Relaxed structures from a DFT study of I2 adsorbed on Al-terminated Al3Ta(110)

They can include metastable forms and reference structures, such as a clean host or a free molecule. Learned potentials proposed many of the starting structures, and made any amorphous part.

A slab (Al66I2Ta18), relaxed in rev-vdW-DF2 with the first 48 atoms held:
86
Lattice="10.8783 0 0 -2.7196 12.8247 0 0 0 27.5" pbc="T T F"
Al 1.36 2.138 6
Al 4.079 2.138 6
Al 6.799 2.138 6
Al 9.518 2.138 6
Al -1.36 6.412 6
Al 1.36 6.412 6
Al 4.079 6.412 6
Al 6.799 6.412 6
Al -1.36 10.687 6
Al 1.36 10.687 6
Al 4.079 10.687 6
Al 6.799 10.687 6
Al 0 0 7.36
Ta 2.72 0 7.36
Al 5.439 0 7.36
Ta 8.159 0 7.36
Ta 0 4.275 7.36
Al 2.72 4.275 7.36
Ta 5.439 4.275 7.36
Al 8.159 4.275 7.36
Al 0 8.55 7.36
Ta 2.72 8.55 7.36
Al 5.439 8.55 7.36
Ta 8.159 8.55 7.36
Al 1.36 2.138 8.72
Al 4.079 2.138 8.72
Al 6.799 2.138 8.72
Al 9.518 2.138 8.72
Al -1.36 6.412 8.72
Al 1.36 6.412 8.72
Al 4.079 6.412 8.72
Al 6.799 6.412 8.72
Al -1.36 10.687 8.72
Al 1.36 10.687 8.72
Al 4.079 10.687 8.72
Al 6.799 10.687 8.72
Ta 0 0 10.079
Al 2.72 0 10.079
Ta 5.439 0 10.079
Al 8.159 0 10.079
Al 0 4.275 10.079
Ta 2.72 4.275 10.079
Al 5.439 4.275 10.079
Ta 8.159 4.275 10.079
Ta 0 8.55 10.079
Al 2.72 8.55 10.079
Ta 5.439 8.55 10.079
Al 8.159 8.55 10.079
Al 1.36 2.133 11.421
Al 4.079 2.133 11.421
Al 6.8 2.133 11.42
Al 9.518 2.133 11.422
Al 1.361 6.412 11.415
Al 4.078 6.412 11.415
Al 6.801 6.412 11.415
Al 9.517 6.412 11.415
Al -1.361 10.687 11.415
Al 1.36 10.687 11.414
Al 4.078 10.687 11.415
Al 6.8 10.687 11.414
Ta 2.719 0.007 12.768
Ta 8.158 0.007 12.768
Ta 0.001 4.265 12.759
Ta 5.44 4.265 12.759
Ta 2.719 8.555 12.796
Ta 8.158 8.555 12.795
Al 0 0.03 12.968
Al 5.439 0.03 12.968
Al 2.72 4.252 13.033
Al 8.159 4.252 13.032
Al -0.001 8.556 13.008
Al 5.438 8.555 13.008
Al 6.792 6.398 14.05
Al 1.367 2.124 14.143
Al 4.074 2.123 14.143
Al 6.806 2.124 14.142
Al 9.512 2.123 14.143
Al -1.353 6.398 14.05
Al 1.353 6.398 14.05
Al 4.086 6.398 14.051
Al -1.359 10.71 14.053
Al 1.357 10.709 14.053
Al 4.08 10.709 14.053
Al 6.796 10.709 14.053
I -0.001 1.885 16.576
I 5.442 1.884 16.575

A slab (Al66I2Ta18), relaxed in rev-vdW-DF2 with the first 48 atoms held:
86
Lattice="10.8783 0 0 -2.7196 12.8247 0 0 0 27.5" pbc="T T F"
Al 1.36 2.138 6
Al 4.079 2.138 6
Al 6.799 2.138 6
Al 9.518 2.138 6
Al -1.36 6.412 6
Al 1.36 6.412 6
Al 4.079 6.412 6
Al 6.799 6.412 6
Al -1.36 10.687 6
Al 1.36 10.687 6
Al 4.079 10.687 6
Al 6.799 10.687 6
Al 0 0 7.36
Ta 2.72 0 7.36
Al 5.439 0 7.36
Ta 8.159 0 7.36
Ta 0 4.275 7.36
Al 2.72 4.275 7.36
Ta 5.439 4.275 7.36
Al 8.159 4.275 7.36
Al 0 8.55 7.36
Ta 2.72 8.55 7.36
Al 5.439 8.55 7.36
Ta 8.159 8.55 7.36
Al 1.36 2.138 8.72
Al 4.079 2.138 8.72
Al 6.799 2.138 8.72
Al 9.518 2.138 8.72
Al -1.36 6.412 8.72
Al 1.36 6.412 8.72
Al 4.079 6.412 8.72
Al 6.799 6.412 8.72
Al -1.36 10.687 8.72
Al 1.36 10.687 8.72
Al 4.079 10.687 8.72
Al 6.799 10.687 8.72
Ta 0 0 10.079
Al 2.72 0 10.079
Ta 5.439 0 10.079
Al 8.159 0 10.079
Al 0 4.275 10.079
Ta 2.72 4.275 10.079
Al 5.439 4.275 10.079
Ta 8.159 4.275 10.079
Ta 0 8.55 10.079
Al 2.72 8.55 10.079
Ta 5.439 8.55 10.079
Al 8.159 8.55 10.079
Al 1.359 2.137 11.414
Al 4.081 2.14 11.412
Al 6.798 2.14 11.411
Al 9.519 2.137 11.415
Al 1.363 6.414 11.414
Al 4.081 6.409 11.405
Al 6.796 6.41 11.406
Al 9.516 6.414 11.413
Al -1.358 10.691 11.411
Al 1.358 10.691 11.411
Al 4.079 10.69 11.415
Al 6.8 10.691 11.413
Ta 2.721 0.001 12.788
Ta -0.001 4.27 12.783
Ta 5.439 4.279 12.808
Ta 2.716 8.554 12.779
Ta 8.163 8.555 12.78
Ta 5.438 12.822 12.793
Al 2.714 4.274 13.005
Al 8.164 4.274 13.003
Al 5.439 8.542 12.988
Al 0 8.557 13
Al -2.719 12.823 13.009
Al 2.719 12.82 13.012
Al -1.337 6.419 14.05
Al -1.361 10.685 14.05
Al 1.361 10.686 14.05
Al 1.359 2.137 14.056
Al 4.075 2.129 14.051
Al 6.801 2.129 14.051
Al 9.521 2.136 14.056
Al 1.337 6.419 14.05
Al 4.007 6.445 14.053
Al 6.871 6.445 14.053
Al 4.079 10.684 14.057
Al 6.8 10.683 14.057
I 5.437 5.603 16.274
I 5.41 6.238 19.26

A slab (Al66I2Ta18), relaxed in rev-vdW-DF2 with the first 48 atoms held:
86
Lattice="10.8783 0 0 -2.7196 12.8247 0 0 0 27.5" pbc="T T F"
Al 1.36 2.138 6
Al 4.079 2.138 6
Al 6.799 2.138 6
Al 9.518 2.138 6
Al -1.36 6.412 6
Al 1.36 6.412 6
Al 4.079 6.412 6
Al 6.799 6.412 6
Al -1.36 10.687 6
Al 1.36 10.687 6
Al 4.079 10.687 6
Al 6.799 10.687 6
Al 0 0 7.36
Ta 2.72 0 7.36
Al 5.439 0 7.36
Ta 8.159 0 7.36
Ta 0 4.275 7.36
Al 2.72 4.275 7.36
Ta 5.439 4.275 7.36
Al 8.159 4.275 7.36
Al 0 8.55 7.36
Ta 2.72 8.55 7.36
Al 5.439 8.55 7.36
Ta 8.159 8.55 7.36
Al 1.36 2.138 8.72
Al 4.079 2.138 8.72
Al 6.799 2.138 8.72
Al 9.518 2.138 8.72
Al -1.36 6.412 8.72
Al 1.36 6.412 8.72
Al 4.079 6.412 8.72
Al 6.799 6.412 8.72
Al -1.36 10.687 8.72
Al 1.36 10.687 8.72
Al 4.079 10.687 8.72
Al 6.799 10.687 8.72
Ta 0 0 10.079
Al 2.72 0 10.079
Ta 5.439 0 10.079
Al 8.159 0 10.079
Al 0 4.275 10.079
Ta 2.72 4.275 10.079
Al 5.439 4.275 10.079
Ta 8.159 4.275 10.079
Ta 0 8.55 10.079
Al 2.72 8.55 10.079
Ta 5.439 8.55 10.079
Al 8.159 8.55 10.079
Al 1.359 2.142 11.42
Al 4.08 2.142 11.422
Al 6.798 2.142 11.421
Al 9.519 2.142 11.421
Al -1.36 6.413 11.414
Al 1.362 6.413 11.415
Al 4.079 6.413 11.414
Al 6.801 6.412 11.415
Al -1.362 10.688 11.415
Al 1.361 10.688 11.415
Al 4.078 10.688 11.415
Al 6.8 10.688 11.415
Ta 2.719 0.01 12.759
Ta 8.158 0.01 12.759
Ta 0.001 4.268 12.768
Ta 5.44 4.268 12.768
Ta 2.72 8.544 12.796
Ta 8.16 8.544 12.796
Al 0 0.022 13.032
Al 5.439 0.023 13.033
Al 2.72 4.245 12.968
Al 8.159 4.245 12.968
Al 0.001 8.544 13.008
Al 5.44 8.544 13.009
Al -1.353 10.701 14.05
Al 1.353 2.151 14.142
Al 4.086 2.151 14.143
Al 6.793 2.151 14.143
Al 9.525 2.151 14.142
Al 1.359 6.39 14.053
Al 4.082 6.39 14.053
Al 6.798 6.39 14.054
Al 9.521 6.391 14.053
Al 1.353 10.702 14.051
Al 4.086 10.702 14.05
Al 6.792 10.701 14.051
I 2.717 2.389 16.575
I 8.162 2.393 16.575

A slab (Al66I2Ta18), relaxed in rev-vdW-DF2 with the first 48 atoms held:
86
Lattice="10.8783 0 0 -2.7196 12.8247 0 0 0 27.5" pbc="T T F"
Al 1.36 2.138 6
Al 4.079 2.138 6
Al 6.799 2.138 6
Al 9.518 2.138 6
Al -1.36 6.412 6
Al 1.36 6.412 6
Al 4.079 6.412 6
Al 6.799 6.412 6
Al -1.36 10.687 6
Al 1.36 10.687 6
Al 4.079 10.687 6
Al 6.799 10.687 6
Al 0 0 7.36
Ta 2.72 0 7.36
Al 5.439 0 7.36
Ta 8.159 0 7.36
Ta 0 4.275 7.36
Al 2.72 4.275 7.36
Ta 5.439 4.275 7.36
Al 8.159 4.275 7.36
Al 0 8.55 7.36
Ta 2.72 8.55 7.36
Al 5.439 8.55 7.36
Ta 8.159 8.55 7.36
Al 1.36 2.138 8.72
Al 4.079 2.138 8.72
Al 6.799 2.138 8.72
Al 9.518 2.138 8.72
Al -1.36 6.412 8.72
Al 1.36 6.412 8.72
Al 4.079 6.412 8.72
Al 6.799 6.412 8.72
Al -1.36 10.687 8.72
Al 1.36 10.687 8.72
Al 4.079 10.687 8.72
Al 6.799 10.687 8.72
Ta 0 0 10.079
Al 2.72 0 10.079
Ta 5.439 0 10.079
Al 8.159 0 10.079
Al 0 4.275 10.079
Ta 2.72 4.275 10.079
Al 5.439 4.275 10.079
Ta 8.159 4.275 10.079
Ta 0 8.55 10.079
Al 2.72 8.55 10.079
Ta 5.439 8.55 10.079
Al 8.159 8.55 10.079
Al 1.358 2.137 11.415
Al 4.081 2.137 11.415
Al 6.798 2.137 11.415
Al 9.52 2.137 11.415
Al -1.359 6.412 11.414
Al 1.358 6.412 11.415
Al 4.08 6.412 11.414
Al 6.797 6.412 11.415
Al -1.36 10.682 11.422
Al 1.36 10.683 11.421
Al 4.079 10.682 11.422
Al 6.799 10.683 11.42
Ta -0.001 4.281 12.796
Ta 5.438 4.281 12.796
Ta 2.719 8.557 12.768
Ta 8.158 8.557 12.767
Ta 0.001 12.815 12.759
Ta 5.44 12.815 12.759
Al 2.719 4.281 13.008
Al 8.158 4.281 13.008
Al 0 8.579 12.968
Al 5.439 8.579 12.968
Al 2.72 12.802 13.033
Al 8.159 12.802 13.033
Al 1.366 2.123 14.051
Al 4.072 2.123 14.05
Al 6.805 2.123 14.051
Al 9.511 2.123 14.05
Al -1.363 6.434 14.053
Al 1.361 6.435 14.053
Al 4.077 6.434 14.053
Al 6.8 6.435 14.053
Al -1.366 10.673 14.143
Al 1.367 10.673 14.143
Al 4.073 10.673 14.143
Al 6.806 10.673 14.142
I 0.001 10.43 16.575
I 5.44 10.432 16.575

A slab (Al66I2Ta18), relaxed in rev-vdW-DF2 with the first 48 atoms held:
86
Lattice="10.8783 0 0 -2.7196 12.8247 0 0 0 27.5" pbc="T T F"
Al 1.36 2.138 6
Al 4.079 2.138 6
Al 6.799 2.138 6
Al 9.518 2.138 6
Al -1.36 6.412 6
Al 1.36 6.412 6
Al 4.079 6.412 6
Al 6.799 6.412 6
Al -1.36 10.687 6
Al 1.36 10.687 6
Al 4.079 10.687 6
Al 6.799 10.687 6
Al 0 0 7.36
Ta 2.72 0 7.36
Al 5.439 0 7.36
Ta 8.159 0 7.36
Ta 0 4.275 7.36
Al 2.72 4.275 7.36
Ta 5.439 4.275 7.36
Al 8.159 4.275 7.36
Al 0 8.55 7.36
Ta 2.72 8.55 7.36
Al 5.439 8.55 7.36
Ta 8.159 8.55 7.36
Al 1.36 2.138 8.72
Al 4.079 2.138 8.72
Al 6.799 2.138 8.72
Al 9.518 2.138 8.72
Al -1.36 6.412 8.72
Al 1.36 6.412 8.72
Al 4.079 6.412 8.72
Al 6.799 6.412 8.72
Al -1.36 10.687 8.72
Al 1.36 10.687 8.72
Al 4.079 10.687 8.72
Al 6.799 10.687 8.72
Ta 0 0 10.079
Al 2.72 0 10.079
Ta 5.439 0 10.079
Al 8.159 0 10.079
Al 0 4.275 10.079
Ta 2.72 4.275 10.079
Al 5.439 4.275 10.079
Ta 8.159 4.275 10.079
Ta 0 8.55 10.079
Al 2.72 8.55 10.079
Ta 5.439 8.55 10.079
Al 8.159 8.55 10.079
Al 1.361 2.137 11.411
Al 4.078 2.139 11.413
Al 6.796 2.137 11.417
Al 9.52 2.135 11.417
Al 1.356 6.409 11.415
Al 4.082 6.413 11.415
Al 6.803 6.41 11.423
Al 9.517 6.407 11.421
Al -1.362 10.683 11.417
Al 1.363 10.688 11.413
Al 4.082 10.687 11.422
Al 6.794 10.682 11.424
Ta 8.161 8.538 12.743
Ta 2.722 0.006 12.788
Ta 0.005 4.276 12.779
Ta 5.433 4.288 12.788
Ta 2.716 8.559 12.778
Ta 5.436 12.817 12.767
Al 2.718 4.282 12.996
Al 8.16 4.306 12.98
Al -0.007 8.536 13.01
Al 5.443 8.571 12.978
Al 2.724 12.823 13.014
Al 8.154 12.812 13.02
Al 1.35 2.143 14.046
Al 4.084 2.147 14.048
Al 1.341 10.675 14.049
Al 6.812 2.14 14.06
Al 9.507 2.136 14.056
Al -1.344 6.419 14.144
Al 1.367 6.409 14.051
Al 4.07 6.418 14.057
Al 6.787 6.436 14.148
Al -1.365 10.656 14.053
Al 4.067 10.689 14.143
Al 6.829 10.673 14.145
I 8.168 6.175 16.571
I 5.432 10.382 16.563
